Relaxed structures from a DFT study of the asymmetric 51.7° grain boundary (6 -8 5)/(2 0 -1) (Σ25) in L12 Al3Sc

They can include metastable forms and reference structures, such as a clean host or a free molecule. Learned potentials proposed many of the starting structures, and made any amorphous part.

A form of the boundary (264 Al and 88 Sc atoms), relaxed in r2SCAN:
352
Lattice="12.2598 0 0.0022 -1.3622 15.2299 0.0146 -0.0978 -6.4619 32.991" pbc="T T T"
Al 6.13 0 0
Al 6.803 2.818 0.198
Al 6.135 10.408 0.162
Sc 6.815 13.212 0.338
Al 7.483 5.617 0.373
Al 8.856 0.793 0.548
Al 8.168 8.409 0.536
Sc 9.529 3.603 0.74
Al 8.851 11.207 0.706
Al 10.213 6.407 0.913
Al 9.533 14.019 0.897
Al 11.576 1.58 1.103
Sc 10.898 9.198 1.094
Al 0.007 4.392 1.29
Al -0.68 11.999 1.258
Al 0.692 7.189 1.472
Sc 0.006 14.805 1.464
Al 1.371 9.968 1.629
Al 2.052 2.379 1.685
Al 2.044 12.769 1.801
Sc 2.725 5.181 1.876
Al 4.083 0.369 2.007
Al 3.418 7.969 2.045
Sc 4.097 10.757 2.195
Al 4.762 3.185 2.251
Al 5.441 5.977 2.447
Al 4.79 13.575 2.369
Sc 6.807 1.154 2.543
Al 6.123 8.763 2.586
Al 6.817 11.575 2.725
Al 7.465 3.968 2.763
Sc 8.169 6.772 2.935
Al 7.497 14.389 2.906
Al 9.538 1.938 3.093
Al 8.844 9.572 3.08
Al 10.206 4.752 3.271
Sc 9.529 12.38 3.261
Al 11.58 -0.047 3.471
Al 10.9 7.572 3.478
Al -0.681 10.344 3.628
Sc -0.01 2.75 3.66
Al -0.008 13.16 3.807
Al 0.706 5.548 3.885
Al 2.047 0.747 4.068
Sc 1.36 8.366 4.06
Al 2.053 11.121 4.159
Al 2.714 3.542 4.325
Sc 2.714 13.906 4.314
Al 3.401 6.35 4.499
Al 4.727 1.514 4.56
Al 4.086 9.14 4.682
Al 4.809 11.924 4.727
Al 6.811 -0.469 4.931
Sc 5.445 4.347 4.921
Al 6.142 7.145 5.033
Al 7.526 2.323 5.063
Sc 6.825 9.925 5.145
Al 8.16 5.164 5.298
Al 7.471 12.774 5.286
Sc 9.52 0.323 5.52
Al 8.882 7.902 5.477
Al 10.194 3.128 5.619
Al 9.543 10.741 5.599
Sc 10.866 5.894 5.77
Al 10.211 13.54 5.809
Al -0.006 1.153 6.042
Al -0.71 8.707 6.147
Sc 0.007 11.475 6.095
Al 0.658 3.92 6.346
Al 2.073 -0.997 6.44
Al 1.349 6.707 6.418
Al 2.825 12.151 6.612
Al 4.782 -0.3 6.759
Sc 2.726 1.845 6.825
Al 3.215 4.764 6.919
Al 5.679 2.381 6.968
Sc 4.164 7.505 7.12
Al 1.82 9.37 7.172
Al 4.877 10.232 7.285
Sc 5.477 13.093 7.355
Sc 8.153 3.581 7.577
Al 6.304 5.699 7.601
Al 7.524 11.199 7.58
Al 9.251 9.225 7.766
Al 9.489 -1.343 7.999
Al 10.161 1.62 8.009
Al 8.899 6.367 7.957
Al 10.821 4.341 8.145
Al 10.076 11.957 8.111
Sc -0.048 -0.502 8.273
Al -0.738 7.045 8.336
Al 1.136 11.95 8.552
Al 6.694 8.51 8.683
Al 4.615 1.031 8.845
Al 0.359 2.42 8.8
Sc 7.477 0.759 9.013
Al 2.644 -0.671 9.247
Sc 4.756 3.808 9.19
Sc 2 6.893 9.228
Sc -0.614 9.83 9.189
Al 3.865 11.585 9.254
Al 4.677 6.52 9.998
Al 6.593 11.158 9.987
Al 5.442 -1.14 10.065
Al 2.609 2.034 10.117
Al 9.558 8.001 10.059
Al 2.005 9.634 10.112
Al 10.142 0.197 10.248
Al 7.395 3.364 10.241
Al 0.058 5.017 10.176
Al -0.781 12.689 10.279
Sc 7.459 6.179 10.708
Al 8.095 -1.451 10.839
Sc 10.211 3.086 10.764
Al 9.447 10.852 10.842
Sc 4.683 9.238 10.889
Al 2.695 4.719 10.995
Al -0.027 7.743 11.032
Sc 0.63 0.196 11.16
Al 5.489 1.674 11.168
Sc 1.973 12.345 11.167
Al 7.428 8.959 11.721
Al 10.191 5.872 11.827
Al 10.836 -1.723 11.944
Al 3.386 -0.131 11.927
Al 8.14 1.3 11.898
Al 5.428 4.409 11.899
Al 2.7 7.455 11.917
Al -0.065 10.491 11.943
Al 4.697 11.998 11.937
Al 0.63 2.913 11.95
Al 8.166 4.085 12.749
Al 5.433 7.135 12.727
Sc 10.154 8.664 12.78
Sc 7.427 11.693 12.762
Al 1.3 -1.972 12.916
Sc 6.079 -0.497 12.896
Al 10.837 1.078 12.853
Sc 3.355 2.581 12.867
Sc 0.661 5.626 12.869
Al 2.685 10.176 12.855
Al 8.122 6.818 13.635
Al 8.813 -0.792 13.725
Al 10.837 3.786 13.71
Al 3.376 5.32 13.742
Al 5.408 9.86 13.683
Al 10.154 11.406 13.725
Al 4.043 -2.289 13.823
Al 1.329 0.763 13.831
Al 6.097 2.271 13.791
Al 0.633 8.362 13.757
Sc 6.092 5.013 14.64
Al 10.835 6.515 14.611
Al 8.114 9.563 14.587
Al 6.77 -2.615 14.665
Sc 11.529 -1.067 14.702
Al 4.038 0.453 14.722
Sc 8.806 1.951 14.676
Al 1.313 3.491 14.697
Sc 3.375 8.047 14.655
Sc 0.625 11.111 14.684
Al 8.814 4.699 15.538
Al 6.093 7.738 15.535
Al 10.843 9.267 15.547
Al 9.489 -2.922 15.551
Al 1.998 -1.374 15.646
Al 6.768 0.131 15.61
Al 11.533 1.67 15.608
Al 4.043 3.191 15.611
Al 1.317 6.227 15.585
Al 3.361 10.797 15.578
Sc 8.805 7.428 16.431
Al -0.046 -3.215 16.499
Al 9.484 -0.171 16.505
Al 6.761 2.881 16.506
Sc -0.727 4.4 16.499
Al 4.038 5.887 16.502
Al 1.316 8.939 16.503
Sc 6.081 10.481 16.453
Sc 4.719 -1.713 16.554
Sc 1.994 1.34 16.577
Al 7.439 -2.029 17.43
Al 9.483 2.541 17.423
Al 6.756 5.577 17.397
Al -0.733 7.098 17.4
Al 4.032 8.637 17.398
Al 8.802 10.142 17.362
Al -0.043 -0.499 17.461
Al 4.707 1.03 17.473
Al 1.986 4.069 17.47
Al 1.311 11.69 17.456
Sc 10.175 -2.343 18.324
Al 9.487 5.277 18.311
Sc 1.994 6.817 18.332
Al 6.762 8.315 18.286
Sc -0.729 9.835 18.306
Al 4.03 11.383 18.343
Al 2.686 -0.795 18.421
Sc 7.425 0.721 18.353
Al -0.035 2.253 18.397
Sc 4.708 3.755 18.367
Al 4.702 6.497 19.217
Al 9.47 8.005 19.177
Al 6.757 11.057 19.185
Al 0.646 -2.638 19.283
Al 5.391 -1.092 19.325
Al 10.166 0.406 19.251
Al 7.423 3.448 19.266
Al -0.037 4.982 19.298
Al 1.987 9.56 19.283
Al 2.677 1.95 19.373
Sc 10.139 3.142 20.139
Sc 7.445 6.187 20.141
Sc 4.72 9.265 20.112
Al 9.499 10.74 20.092
Sc 3.373 -2.925 20.246
Al 8.115 -1.408 20.152
Sc 0.646 0.104 20.228
Al -0.038 7.69 20.155
Al 5.367 1.633 20.281
Al 2.634 4.683 20.259
Al 6.103 -3.23 21.071
Al 10.865 -1.723 21.065
Al 8.099 1.313 21.09
Al 5.371 4.359 21.109
Al 10.17 5.855 21.058
Al 2.66 7.468 21.11
Al 7.414 8.899 21.081
Al -0.036 10.491 21.064
Al 0.609 2.896 21.181
Al 3.371 -0.191 21.287
Sc 8.827 -3.577 21.84
Al 5.31 7.094 21.84
Sc 10.17 8.572 21.848
Al 10.827 1.025 21.976
Al 8.105 4.049 22.012
Sc 6.117 -0.47 22.118
Al 1.353 -2.084 22.166
Sc 0.589 5.682 22.244
Al 2.705 10.219 22.168
Sc 3.341 2.589 22.3
Al 11.581 -3.921 22.729
Al 10.742 3.751 22.832
Al 3.405 5.404 22.767
Al 0.658 8.571 22.76
Al 8.795 -0.866 22.896
Al 1.241 0.767 22.949
Al 8.191 6.734 22.891
Al 5.358 9.908 22.942
Al 4.207 -2.39 23.021
Al 6.122 2.248 23.01
Al 6.935 -2.817 23.753
Sc 11.414 -1.062 23.819
Sc 8.799 1.875 23.78
Sc 6.044 4.96 23.818
Al 8.156 9.439 23.76
Sc 3.322 8.009 23.995
Al 10.441 6.348 24.208
Al 6.185 7.737 24.163
Al 4.106 0.258 24.325
Al 9.663 -3.182 24.456
Al 11.538 1.723 24.672
Sc 10.848 9.27 24.735
Al 0.724 -3.189 24.896
Al -0.021 4.427 24.862
Al 0.639 7.148 24.998
Al 1.31 10.111 25.009
Al 1.901 2.401 25.051
Al 1.549 -0.457 25.241
Al 3.276 -2.431 25.428
Al 4.495 3.069 25.407
Sc 2.646 5.187 25.431
Sc 5.323 -4.325 25.653
Al 5.923 -1.464 25.723
Al 8.98 -0.602 25.836
Sc 6.636 1.263 25.888
Al 5.12 6.387 26.04
Al 7.585 4.004 26.089
Sc 8.074 6.923 26.183
Al 6.018 9.068 26.249
Al 7.974 -3.383 26.396
Al 9.451 2.061 26.59
Al 8.727 9.765 26.568
Al 10.142 4.848 26.662
Sc 10.793 -2.707 26.913
Al 11.509 0.061 26.861
Al 10.805 7.615 26.966
Al 0.589 -4.772 27.199
Sc -0.066 2.874 27.238
Al 1.256 -1.973 27.409
Al 0.606 5.64 27.389
Al 1.918 0.866 27.531
Sc 1.279 8.445 27.488
Al 3.329 -4.006 27.722
Al 2.639 3.604 27.71
Sc 3.975 -1.157 27.863
Al 3.274 6.445 27.944
Al 4.658 1.623 27.974
Sc 5.355 4.421 28.087
Al 3.989 9.237 28.077
Al 5.99 -3.156 28.281
Al 6.714 -0.372 28.326
Al 6.073 7.254 28.447
Al 7.398 2.418 28.509
Sc 8.085 -5.138 28.694
Al 8.085 5.226 28.683
Al 8.747 -2.353 28.848
Sc 9.439 0.402 28.948
Al 8.753 8.021 28.94
Al 10.094 3.22 29.123
Al 10.808 -4.392 29.201
Sc 10.809 6.018 29.348
Al 11.481 -1.576 29.38
Al -0.1 1.196 29.53
Al -0.78 8.815 29.537
Sc 1.27 -3.612 29.747
Al 0.593 4.016 29.737
Al 1.956 -0.804 29.928
Al 1.262 6.83 29.915
Al 3.303 -5.621 30.102
Sc 2.631 1.996 30.073
Al 3.335 4.8 30.245
Al 3.983 -2.807 30.283
Al 4.677 0.005 30.422
Sc 3.993 7.614 30.465
Al 6.01 -4.807 30.639
Al 5.359 2.791 30.561
Sc 6.703 -1.989 30.813
Al 6.038 5.583 30.757
Al 7.382 0.799 30.963
Al 6.717 8.399 31.001
Sc 8.075 3.587 31.132
Al 8.755 -4.001 31.207
Al 8.748 6.389 31.323
Al 9.428 -1.2 31.379
Sc 10.794 -6.037 31.543
Al 10.108 1.579 31.536
Al 11.48 -3.231 31.75
Al 10.793 4.376 31.718
Sc -0.099 -0.43 31.913
Al -0.777 7.188 31.905
Al 1.266 -5.251 32.111
Al 0.587 2.361 32.095
Al 1.949 -2.439 32.302
Sc 1.27 5.165 32.268
Al 2.631 0.359 32.472
Al 1.944 7.975 32.46
Al 3.317 3.151 32.635
Sc 3.985 -4.444 32.67
Al 4.664 -1.64 32.845
Al 3.997 5.95 32.809
Sc 5.351 1.153 32.991
